Relaxed structures from a DFT study of aniline adsorbed on bare monoclinic ZrO2(-111)

They can include metastable forms and reference structures, such as a clean host or a free molecule. Learned potentials proposed many of the starting structures, and made any amorphous part.

A slab (C6H7NO72Zr36), relaxed in r2SCAN+rVV10 with the first 36 atoms held:
122
Lattice="11.9703 0 0 -4.9808 11.1149 0 0 0 30" pbc="T T F"
O 8.003 3.232 5
O 2.352 6.937 5
O -3.298 10.642 5
O 10.682 0.442 5.446
O 5.032 4.147 5.446
O -0.619 7.852 5.446
O 4.436 0.532 5.537
O -1.214 4.237 5.537
O 5.106 7.942 5.537
O 8.232 0.659 5.926
Zr 9.528 2.347 5.899
O 2.582 4.364 5.926
Zr 3.877 6.052 5.899
O -3.069 8.069 5.926
Zr -1.773 9.757 5.899
O 1.8 2.027 6.142
O 8.12 5.732 6.142
O 2.47 9.437 6.142
Zr 3.832 2.599 6.155
Zr -1.819 6.304 6.155
Zr 4.501 10.009 6.155
Zr 6.307 0.128 6.431
Zr 0.589 0.353 6.428
Zr 0.657 3.833 6.431
Zr 6.909 4.058 6.428
Zr 6.976 7.538 6.431
Zr 1.258 7.763 6.428
O 5.876 2.143 6.948
O 0.226 5.848 6.948
O 6.546 9.553 6.948
O -0.562 2.257 7.149
O 5.758 5.962 7.149
O 0.108 9.667 7.149
O 8.593 3.098 7.498
O 2.943 6.803 7.498
O -2.708 10.508 7.498
O 3.772 2.964 8.137
O -1.874 6.658 8.139
O 4.449 10.376 8.136
O 6.692 0.213 8.512
O 1.047 3.921 8.512
O 7.365 7.626 8.509
O 0.243 0.307 8.739
O 6.562 4.011 8.736
O 0.911 7.71 8.738
Zr -0.103 5.769 9.049
Zr 6.211 9.479 9.046
Zr 5.533 2.077 9.062
O 4.25 0.468 9.199
O -1.399 4.178 9.2
O 4.914 7.887 9.178
Zr -0.273 2.297 9.294
Zr 6.039 5.997 9.285
Zr 0.394 9.701 9.283
Zr 8.62 3.605 9.516
Zr 2.967 7.317 9.514
Zr -2.683 11.023 9.516
O 9.75 1.722 9.615
O 4.096 5.435 9.623
O -1.565 9.132 9.599
Zr -2.849 7.542 9.75
Zr 8.447 0.129 9.752
Zr 2.814 3.824 9.776
O 1.777 1.895 10.082
O 8.098 5.596 10.071
O 2.449 9.305 10.065
O 7.312 1.98 10.285
O 1.649 5.68 10.306
O -4.007 9.392 10.296
O 4.539 2.922 10.66
O -1.083 6.647 10.67
O 5.227 10.337 10.67
O -0.233 2.835 11.317
O 6.089 6.583 11.292
O 0.407 10.183 11.307
O 8.926 3.655 11.666
O 3.253 7.366 11.654
O -2.396 11.055 11.654
O 8.098 0.055 11.853
O 2.486 3.763 11.898
O -3.188 7.468 11.851
Zr 7.758 5.546 12.331
Zr 1.438 1.848 12.386
Zr 7.683 2.074 12.368
O 6.525 3.89 12.439
Zr 2.029 5.786 12.382
Zr 2.099 9.263 12.378
Zr -3.621 9.478 12.373
O 0.223 0.173 12.638
Zr -1.142 7.015 12.648
Zr 5.18 10.724 12.642
Zr 4.518 3.298 12.708
O 0.892 7.588 12.677
O 5.746 1.531 12.799
Zr -1.187 3.556 12.915
O 0.108 5.253 12.918
Zr 5.122 7.278 12.886
O 6.444 8.949 12.944
Zr -0.53 10.967 12.886
O 9.599 1.638 13.198
O 3.876 5.434 13.308
O -1.756 9.077 13.278
O 3.306 1.725 13.395
O -2.351 5.484 13.358
O 3.975 9.175 13.367
O 0.336 2.658 13.823
O 6.604 6.293 13.805
O 1 10.099 13.813
H 5.543 4.666 14.892
N 5.447 3.652 14.981
H 7.747 4.946 15.344
C 6.693 3.076 15.387
H 5.935 1.06 15.489
C 7.825 3.882 15.534
C 6.793 1.705 15.631
H 4.711 3.441 15.648
C 9.028 3.32 15.954
C 7.998 1.157 16.058
H 9.892 3.965 16.084
H 8.051 0.089 16.233
C 9.118 1.962 16.228
H 10.062 1.533 16.542

A slab (C6H7NO72Zr36), relaxed in r2SCAN+rVV10 with the first 36 atoms held:
122
Lattice="11.9703 0 0 -4.9808 11.1149 0 0 0 30" pbc="T T F"
O 8.003 3.232 5
O 2.352 6.937 5
O -3.298 10.642 5
O 10.682 0.442 5.446
O 5.032 4.147 5.446
O -0.619 7.852 5.446
O 4.436 0.532 5.537
O -1.214 4.237 5.537
O 5.106 7.942 5.537
O 8.232 0.659 5.926
Zr 9.528 2.347 5.899
O 2.582 4.364 5.926
Zr 3.877 6.052 5.899
O -3.069 8.069 5.926
Zr -1.773 9.757 5.899
O 1.8 2.027 6.142
O 8.12 5.732 6.142
O 2.47 9.437 6.142
Zr 3.832 2.599 6.155
Zr -1.819 6.304 6.155
Zr 4.501 10.009 6.155
Zr 6.307 0.128 6.431
Zr 0.589 0.353 6.428
Zr 0.657 3.833 6.431
Zr 6.909 4.058 6.428
Zr 6.976 7.538 6.431
Zr 1.258 7.763 6.428
O 5.876 2.143 6.948
O 0.226 5.848 6.948
O 6.546 9.553 6.948
O -0.562 2.257 7.149
O 5.758 5.962 7.149
O 0.108 9.667 7.149
O 8.593 3.098 7.498
O 2.943 6.803 7.498
O -2.708 10.508 7.498
O 3.773 2.964 8.137
O -1.873 6.659 8.139
O 4.449 10.377 8.136
O 6.692 0.214 8.512
O 1.047 3.921 8.512
O 7.365 7.627 8.509
O 0.244 0.307 8.739
O 6.563 4.011 8.736
O 0.911 7.71 8.738
Zr -0.103 5.769 9.049
Zr 6.211 9.479 9.046
Zr 5.534 2.077 9.062
O 4.25 0.468 9.198
O -1.399 4.178 9.199
O 4.915 7.887 9.177
Zr -0.272 2.298 9.294
Zr 6.04 5.998 9.285
Zr 0.394 9.701 9.283
Zr 8.62 3.606 9.516
Zr 2.968 7.317 9.514
Zr -2.683 11.024 9.516
O 9.751 1.723 9.616
O 4.096 5.435 9.624
O -1.564 9.133 9.6
Zr -2.848 7.543 9.749
Zr 8.447 0.129 9.752
Zr 2.815 3.824 9.776
O 1.777 1.896 10.082
O 8.099 5.597 10.07
O 2.449 9.306 10.065
O 7.313 1.981 10.285
O 1.65 5.681 10.306
O -4.006 9.393 10.295
O 4.54 2.922 10.661
O -1.083 6.647 10.669
O 5.227 10.337 10.669
O -0.232 2.837 11.317
O 6.09 6.585 11.291
O 0.408 10.186 11.307
O 8.927 3.656 11.666
O 3.254 7.367 11.653
O -2.395 11.056 11.654
O 8.099 0.056 11.853
O 2.486 3.764 11.898
O -3.187 7.47 11.85
Zr 7.759 5.548 12.33
Zr 1.439 1.85 12.386
Zr 7.685 2.075 12.368
O 6.526 3.891 12.437
Zr 2.03 5.787 12.382
Zr 2.1 9.264 12.378
Zr -3.62 9.479 12.372
O 0.223 0.175 12.638
Zr -1.141 7.016 12.647
Zr 5.181 10.725 12.642
Zr 4.52 3.3 12.708
O 0.892 7.59 12.675
O 5.748 1.533 12.801
Zr -1.186 3.557 12.916
O 0.109 5.254 12.919
Zr 5.122 7.279 12.885
O 6.445 8.951 12.944
Zr -0.529 10.969 12.886
O 9.601 1.64 13.197
O 3.877 5.434 13.308
O -1.755 9.078 13.277
O 3.307 1.726 13.395
O -2.35 5.486 13.357
O 3.976 9.176 13.366
O 0.337 2.659 13.823
O 6.604 6.295 13.803
O 1.001 10.1 13.813
H 5.543 4.667 14.895
N 5.457 3.651 14.981
H 7.743 4.97 15.344
C 6.711 3.088 15.384
H 5.978 1.062 15.478
C 7.833 3.907 15.532
C 6.827 1.716 15.623
H 4.725 3.432 15.651
C 9.044 3.359 15.949
C 8.039 1.183 16.048
H 9.901 4.013 16.079
H 8.106 0.116 16.221
C 9.15 2.001 16.22
H 10.099 1.582 16.532

A slab (C6H7NO72Zr36), relaxed in r2SCAN+rVV10 with the first 36 atoms held:
122
Lattice="11.9703 0 0 -4.9808 11.1149 0 0 0 30" pbc="T T F"
O 8.003 3.232 5
O 2.352 6.937 5
O -3.298 10.642 5
O 10.682 0.442 5.446
O 5.032 4.147 5.446
O -0.619 7.852 5.446
O 4.436 0.532 5.537
O -1.214 4.237 5.537
O 5.106 7.942 5.537
O 8.232 0.659 5.926
Zr 9.528 2.347 5.899
O 2.582 4.364 5.926
Zr 3.877 6.052 5.899
O -3.069 8.069 5.926
Zr -1.773 9.757 5.899
O 1.8 2.027 6.142
O 8.12 5.732 6.142
O 2.47 9.437 6.142
Zr 3.832 2.599 6.155
Zr -1.819 6.304 6.155
Zr 4.501 10.009 6.155
Zr 6.307 0.128 6.431
Zr 0.589 0.353 6.428
Zr 0.657 3.833 6.431
Zr 6.909 4.058 6.428
Zr 6.976 7.538 6.431
Zr 1.258 7.763 6.428
O 5.876 2.143 6.948
O 0.226 5.848 6.948
O 6.546 9.553 6.948
O -0.562 2.257 7.149
O 5.758 5.962 7.149
O 0.108 9.667 7.149
O 8.593 3.098 7.498
O 2.943 6.803 7.498
O -2.708 10.508 7.498
O 3.779 2.965 8.136
O -1.879 6.668 8.137
O 4.446 10.363 8.139
O 6.695 0.216 8.509
O 1.041 3.918 8.511
O 7.366 7.626 8.512
O 0.24 0.299 8.738
O 6.563 4.011 8.739
O 0.912 7.716 8.736
Zr 5.541 2.068 9.046
Zr 6.216 9.473 9.049
Zr -0.118 5.781 9.062
O 4.244 0.476 9.178
O -1.401 4.173 9.199
O 4.92 7.883 9.2
Zr -0.277 2.291 9.283
Zr 6.047 6.002 9.293
Zr 0.388 9.702 9.285
Zr 8.617 3.612 9.516
Zr 2.968 7.31 9.516
Zr -2.684 11.022 9.514
O 9.736 1.721 9.6
O 4.099 5.427 9.615
O -1.555 9.139 9.623
Zr 8.451 0.131 9.75
Zr 2.796 3.833 9.753
Zr -2.837 7.528 9.776
O 1.778 1.895 10.064
O 8.096 5.6 10.082
O 2.446 9.301 10.071
O 7.293 1.982 10.296
O 1.661 5.685 10.285
O -4.002 9.385 10.305
O 4.557 2.927 10.67
O -1.112 6.627 10.66
O 5.235 10.351 10.671
O -0.263 2.775 11.306
O 6.085 6.538 11.317
O 0.437 10.287 11.292
O 8.904 3.644 11.655
O 3.274 7.359 11.666
O -2.399 11.072 11.653
O 8.111 0.057 11.852
O 2.446 3.759 11.853
O -3.167 7.467 11.897
Zr 2.106 9.25 12.332
Zr 1.428 1.853 12.377
Zr 7.678 2.067 12.373
Zr 7.756 5.552 12.386
Zr 2.031 5.778 12.368
O 0.873 7.594 12.441
Zr -3.624 9.491 12.381
Zr 4.508 3.313 12.644
O 6.541 3.877 12.639
Zr 5.175 10.718 12.649
O 0.219 0.178 12.674
Zr -1.136 7.004 12.709
O 0.094 5.236 12.801
O 5.773 1.538 12.945
Zr -1.2 3.557 12.886
Zr 5.131 7.259 12.915
O 6.426 8.957 12.918
Zr -0.531 10.982 12.886
O 3.945 5.342 13.201
O 9.543 1.666 13.278
O -1.778 9.14 13.307
O 3.304 1.764 13.367
O -2.347 5.429 13.395
O 3.966 9.185 13.36
O 0.328 2.686 13.812
O 6.654 6.362 13.823
O 0.95 9.995 13.806
H -0.094 8.384 14.872
N -0.218 7.373 14.977
H 2.115 8.61 15.332
C 1.009 6.769 15.398
H 0.191 4.781 15.529
C 2.163 7.545 15.534
H -0.964 7.194 15.643
C 1.069 5.4 15.661
C 3.351 6.955 15.959
C 2.26 4.822 16.089
H 4.234 7.575 16.082
C 3.403 5.597 16.247
H 2.284 3.756 16.276
H 4.334 5.145 16.565

A slab (C6H7NO72Zr36), relaxed in r2SCAN+rVV10 with the first 36 atoms held:
122
Lattice="11.9703 0 0 -4.9808 11.1149 0 0 0 30" pbc="T T F"
O 8.003 3.232 5
O 2.352 6.937 5
O -3.298 10.642 5
O 10.682 0.442 5.446
O 5.032 4.147 5.446
O -0.619 7.852 5.446
O 4.436 0.532 5.537
O -1.214 4.237 5.537
O 5.106 7.942 5.537
O 8.232 0.659 5.926
Zr 9.528 2.347 5.899
O 2.582 4.364 5.926
Zr 3.877 6.052 5.899
O -3.069 8.069 5.926
Zr -1.773 9.757 5.899
O 1.8 2.027 6.142
O 8.12 5.732 6.142
O 2.47 9.437 6.142
Zr 3.832 2.599 6.155
Zr -1.819 6.304 6.155
Zr 4.501 10.009 6.155
Zr 6.307 0.128 6.431
Zr 0.589 0.353 6.428
Zr 0.657 3.833 6.431
Zr 6.909 4.058 6.428
Zr 6.976 7.538 6.431
Zr 1.258 7.763 6.428
O 5.876 2.143 6.948
O 0.226 5.848 6.948
O 6.546 9.553 6.948
O -0.562 2.257 7.149
O 5.758 5.962 7.149
O 0.108 9.667 7.149
O 8.593 3.098 7.498
O 2.943 6.803 7.498
O -2.708 10.508 7.498
O 3.773 2.964 8.135
O -1.875 6.66 8.139
O 4.449 10.377 8.137
O 6.694 0.216 8.511
O 1.045 3.92 8.51
O 7.365 7.626 8.51
O 0.244 0.304 8.739
O 6.562 4.01 8.737
O 0.909 7.712 8.738
Zr -0.108 5.769 9.049
Zr 6.211 9.479 9.047
Zr 5.536 2.076 9.063
O 4.249 0.468 9.195
O -1.402 4.178 9.2
O 4.916 7.887 9.179
Zr -0.272 2.294 9.286
Zr 6.039 5.997 9.286
Zr 0.393 9.704 9.286
Zr 8.616 3.601 9.519
Zr 2.967 7.321 9.51
Zr -2.681 11.019 9.518
O 9.75 1.722 9.613
O 4.094 5.437 9.621
O -1.563 9.128 9.605
Zr 8.446 0.132 9.757
Zr 2.815 3.825 9.769
Zr -2.85 7.538 9.755
O 1.781 1.892 10.077
O 8.094 5.594 10.075
O 2.448 9.311 10.062
O 7.307 1.978 10.296
O 1.648 5.683 10.295
O -4.005 9.388 10.3
O 4.543 2.929 10.656
O -1.091 6.639 10.675
O 5.229 10.337 10.673
O -0.226 2.835 11.302
O 6.083 6.571 11.299
O 0.411 10.201 11.307
O 3.249 7.376 11.644
O 8.917 3.646 11.668
O -2.39 11.052 11.66
O 8.107 0.058 11.863
O 2.479 3.767 11.887
O -3.191 7.46 11.86
Zr 7.751 5.541 12.343
Zr 1.441 1.843 12.376
Zr 7.681 2.07 12.393
Zr 2.018 5.796 12.367
Zr 2.101 9.263 12.37
Zr -3.617 9.475 12.378
O 6.526 3.88 12.492
O 0.225 0.169 12.639
Zr 5.185 10.717 12.647
Zr 4.495 3.308 12.703
Zr -1.152 7.009 12.656
O 0.88 7.59 12.653
O 5.742 1.533 12.818
Zr -1.176 3.556 12.893
O 0.102 5.256 12.916
Zr 5.113 7.272 12.889
O 6.447 8.942 12.946
Zr -0.516 10.971 12.902
O 9.614 1.647 13.22
O 3.853 5.455 13.29
O -1.757 9.067 13.284
O 3.297 1.738 13.389
O -2.362 5.459 13.371
O 3.979 9.168 13.364
O 0.339 2.66 13.809
O 6.588 6.268 13.817
O 1.003 10.075 13.805
H 5.732 4.653 14.794
N 5.226 3.778 14.98
H 7.891 3.711 15.087
C 7.411 2.804 15.449
H 4.389 3.978 15.517
C 6.019 2.757 15.551
H 9.25 1.772 15.835
C 8.171 1.729 15.914
C 5.401 1.646 16.123
H 4.318 1.614 16.181
C 7.555 0.614 16.46
C 6.168 0.583 16.57
H 3.166 10.887 16.796
H 0.698 10.826 16.986

A slab (C6H7NO72Zr36), relaxed in r2SCAN+rVV10 with the first 36 atoms held:
122
Lattice="11.9703 0 0 -4.9808 11.1149 0 0 0 30" pbc="T T F"
O 8.003 3.232 5
O 2.352 6.937 5
O -3.298 10.642 5
O 10.682 0.442 5.446
O 5.032 4.147 5.446
O -0.619 7.852 5.446
O 4.436 0.532 5.537
O -1.214 4.237 5.537
O 5.106 7.942 5.537
O 8.232 0.659 5.926
Zr 9.528 2.347 5.899
O 2.582 4.364 5.926
Zr 3.877 6.052 5.899
O -3.069 8.069 5.926
Zr -1.773 9.757 5.899
O 1.8 2.027 6.142
O 8.12 5.732 6.142
O 2.47 9.437 6.142
Zr 3.832 2.599 6.155
Zr -1.819 6.304 6.155
Zr 4.501 10.009 6.155
Zr 6.307 0.128 6.431
Zr 0.589 0.353 6.428
Zr 0.657 3.833 6.431
Zr 6.909 4.058 6.428
Zr 6.976 7.538 6.431
Zr 1.258 7.763 6.428
O 5.876 2.143 6.948
O 0.226 5.848 6.948
O 6.546 9.553 6.948
O -0.562 2.257 7.149
O 5.758 5.962 7.149
O 0.108 9.667 7.149
O 8.593 3.098 7.498
O 2.943 6.803 7.498
O -2.708 10.508 7.498
O 3.77 2.955 8.14
O -1.874 6.656 8.136
O 4.444 10.357 8.137
O 6.693 0.213 8.509
O 1.046 3.918 8.514
O 7.36 7.626 8.511
O 0.243 0.301 8.735
O 6.559 4.008 8.739
O 0.912 7.709 8.739
Zr 5.54 2.069 9.044
Zr 6.21 9.475 9.049
Zr -0.101 5.77 9.052
O 4.253 0.469 9.204
O -1.394 4.174 9.213
O 4.918 7.88 9.217
Zr -0.279 2.286 9.287
Zr 6.041 6 9.305
Zr 0.393 9.697 9.288
Zr 8.616 3.607 9.512
Zr 2.965 7.301 9.527
Zr -2.681 11.014 9.515
O 9.735 1.719 9.588
O 4.088 5.424 9.604
O -1.561 9.131 9.601
Zr 8.449 0.127 9.751
Zr 2.794 3.835 9.77
Zr -2.853 7.535 9.75
O 1.779 1.886 10.077
O 8.103 5.595 10.065
O 2.45 9.294 10.071
O 7.295 1.981 10.292
O 1.651 5.683 10.315
O -4.003 9.389 10.297
O 4.557 2.933 10.664
O -1.09 6.649 10.653
O 5.243 10.363 10.663
O -0.268 2.75 11.315
O 6.074 6.504 11.323
O 0.417 10.202 11.312
O 8.913 3.635 11.649
O 3.242 7.356 11.692
O -2.398 11.053 11.659
O 8.112 0.051 11.844
O 2.435 3.736 11.873
O -3.178 7.459 11.852
Zr 1.445 1.822 12.363
Zr 7.686 2.058 12.374
Zr 7.754 5.542 12.369
Zr 2.059 5.764 12.425
Zr 2.111 9.241 12.361
Zr -3.617 9.468 12.378
Zr 4.522 3.285 12.639
Zr -1.138 6.993 12.63
O 0.878 7.567 12.648
Zr 5.184 10.716 12.643
O 0.232 0.164 12.688
O 6.561 3.856 12.671
O 0.094 5.218 12.821
O 5.77 1.513 12.896
Zr -1.2 3.551 12.885
O 6.433 8.945 12.901
Zr -0.511 10.943 12.914
Zr 5.136 7.246 12.96
O 4.028 5.301 13.088
O 9.549 1.659 13.279
O -1.75 9.072 13.28
O 3.983 9.198 13.347
O 3.302 1.734 13.39
O -2.335 5.446 13.361
O 0.335 2.672 13.82
O 6.709 6.381 13.814
O 1.009 10.044 13.813
H 2.12 7.894 15.108
H 0.943 5.718 15.237
H 1.261 3.236 15.282
C 2.679 6.993 15.346
C 2.015 5.77 15.394
C 4.042 7.08 15.643
H 4.53 8.049 15.668
C 2.701 4.6 15.805
N 2.05 3.412 15.912
H 2.641 2.601 16.008
C 4.063 4.715 16.149
C 4.715 5.926 16.066
H 5.768 5.983 16.307
H 4.595 3.83 16.487
